Relaxed crystal structures

SrCuO2 (P4/mmm), relaxed in r2SCAN+U+rVV10:
{"group": "P4/mmm", "cell": {"a": 3.912, "c": 3.41}, "sites": [["Sr", "1a", 0, 0, 0], ["Cu", "1d", 0.5, 0.5, 0.5], ["O", "2e", 0, 0.5, 0.5]]}

Cu6ZnO4 (I222), relaxed in r2SCAN+U+rVV10:
{"group": "I222", "cell": {"a": 5.312, "b": 5.812, "c": 8.709}, "sites": [["Zn", "2a", 0, 0, 0], ["Cu", "4f", 0.751, 0, 0.5], ["Cu", "8k", 0.9964, 0.2724, 0.261], ["O", "8k", 0.2285, 0.2163, 0.1035]]}

Cu4O3 (I41/amd), relaxed in r2SCAN+U+rVV10:
{"group": "I4_1/amd", "origin": 2, "cell": {"a": 5.755, "c": 9.943}, "sites": [["Cu", "8c", 0, 0, 0], ["Cu", "8d", 0, 0, 0.5], ["O", "8e", 0, 0.25, 0.1158], ["O", "4b", 0, 0.25, 0.375]]}

CuPdO2 (Pmna), relaxed in r2SCAN+U+rVV10:
{"group": "Pmna", "cell": {"a": 5.256, "b": 4.159, "c": 4.199}, "sites": [["Cu", "2a", 0, 0, 0], ["Pd", "2c", 0.5, 0.5, 0], ["O", "4g", 0.25, 0.2354, 0.25]]}

Cu3PdO3 (P4122), relaxed in r2SCAN+U+rVV10:
{"group": "P4_122", "cell": {"a": 5.897, "c": 9.971}, "sites": [["Cu", "4a", 0, 0.2464, 0], ["Pd", "4b", 0.5, 0.2437, 0], ["Cu", "4a", 0, 0.7502, 0], ["Cu", "4b", 0.5, 0.7475, 0], ["O", "4c", 0.7597, 0.7597, 0.375], ["O", "8d", 0.2431, 0.2471, 0.1366]]}

CuPdO2 (P42/mmc), relaxed in r2SCAN+U+rVV10:
{"group": "P4_2/mmc", "cell": {"a": 5.946, "c": 5.232}, "sites": [["Cu", "4j", 0.2478, 0, 0], ["Pd", "4m", 0.2465, 0.5, 0], ["O", "8n", 0.2418, 0.2418, 0.25]]}

Cu3PdO4 (Cmmm), relaxed in r2SCAN+U+rVV10:
{"group": "Cmmm", "cell": {"a": 5.897, "b": 5.797, "c": 5.202}, "sites": [["Pd", "2a", 0, 0, 0], ["Cu", "2b", 0.5, 0, 0], ["Cu", "4f", 0.25, 0.25, 0.5], ["O", "8o", 0.2567, 0, 0.2543]]}

Cu2PdO3 (Cccm), relaxed in r2SCAN+U+rVV10:
{"group": "Cccm", "cell": {"a": 4.173, "b": 12.324, "c": 5.227}, "sites": [["Pd", "4e", 0.25, 0.25, 0], ["Cu", "8l", 0.763, 0.0826, 0], ["O", "4a", 0, 0, 0.25], ["O", "8h", 0, 0.3405, 0.25]]}

Cu3PtO4 (Pmna), relaxed in r2SCAN+U+rVV10:
{"group": "Pmna", "cell": {"a": 5.211, "b": 8.173, "c": 4.198}, "sites": [["Pt", "2a", 0, 0, 0], ["Cu", "4h", 0, 0.2537, 0.5205], ["Cu", "2d", 0, 0.5, 0], ["O", "4g", 0.25, 0.138, 0.25], ["O", "4g", 0.25, 0.6189, 0.25]]}

Cu4PtO5 (P42/m), relaxed in r2SCAN+U+rVV10:
{"group": "P4_2/m", "cell": {"a": 6.558, "c": 5.179}, "sites": [["Pt", "2c", 0, 0.5, 0], ["Cu", "4j", 0.1871, 0.8877, 0], ["Cu", "4j", 0.4072, 0.2982, 0], ["O", "2e", 0, 0, 0.25], ["O", "8k", 0.2075, 0.3922, 0.2517]]}

Cu4PtO5 (Cccm), relaxed in r2SCAN+U+rVV10:
{"group": "Cccm", "cell": {"a": 4.232, "b": 20.097, "c": 5.203}, "sites": [["Cu", "8l", 0.2301, 0.6473, 0], ["Cu", "8l", 0.2489, 0.4521, 0], ["Pt", "4e", 0.25, 0.25, 0], ["O", "4a", 0, 0, 0.25], ["O", "8h", 0, 0.1941, 0.25], ["O", "8h", 0, 0.4042, 0.25]]}

Cu4PtO5 (C2/m), relaxed in r2SCAN+U+rVV10:
{"group": "C2/m", "cell": {"a": 5.394, "b": 14.916, "c": 5.955, "beta": 106.59}, "sites": [["Cu", "2a", 0, 0, 0], ["Cu", "4g", 0, 0.1978, 0], ["Pt", "4g", 0, 0.3975, 0], ["Cu", "2d", 0, 0.5, 0.5], ["Cu", "4h", 0, 0.1, 0.5], ["Cu", "4h", 0, 0.301, 0.5], ["O", "4i", 0.4138, 0, 0.1836], ["O", "8j", 0.409, 0.2025, 0.1824], ["O", "8j", 0.3827, 0.3998, 0.1734]]}
